Relaxed structures: P63/mmc Hf(10-10) on P2/c MgWO4(010)

3 cells of Hf(10-10) on 2 of MgWO4(010), with [0001] along [001]; the film is strained by −2.0% and −2.7% in the plane and +2.0% along its normal. The learned potential PET-MAD placed the film on the substrate, for up to three pairs of terminations. DFT then relaxed up to 6 Å on each side of the interface, with the rest of the substrate held and the rest of the film rigid, and the same atoms of each slab alone.

The strained slab of P63/mmc Hf(10-10) alone (Hf30), relaxed in r2SCAN+rVV10:
30
Lattice="0.0375 4.9075 0 -9.316 0 0 0 0 25.6" pbc="T T F"
Hf -8.521 1.234 6.733
Hf -5.416 1.234 6.733
Hf -2.311 1.234 6.733
Hf -6.95 3.687 7.705
Hf -3.845 3.687 7.705
Hf -0.739 3.687 7.705
Hf -6.968 1.233 9.486
Hf -3.863 1.233 9.486
Hf -0.757 1.233 9.486
Hf -8.503 3.686 10.513
Hf -5.398 3.686 10.512
Hf -2.292 3.686 10.512
Hf -8.519 1.232 12.291
Hf -5.414 1.232 12.291
Hf -2.309 1.232 12.291
Hf -6.949 3.686 13.32
Hf -3.844 3.686 13.32
Hf -0.738 3.686 13.32
Hf -6.97 1.235 15.082
Hf -3.865 1.235 15.082
Hf -0.759 1.235 15.082
Hf -8.508 3.69 16.157
Hf -5.402 3.69 16.157
Hf -2.297 3.69 16.157
Hf -8.528 1.236 17.892
Hf -5.423 1.236 17.892
Hf -2.317 1.236 17.892
Hf -6.959 3.693 18.892
Hf -3.854 3.693 18.892
Hf -0.749 3.693 18.892
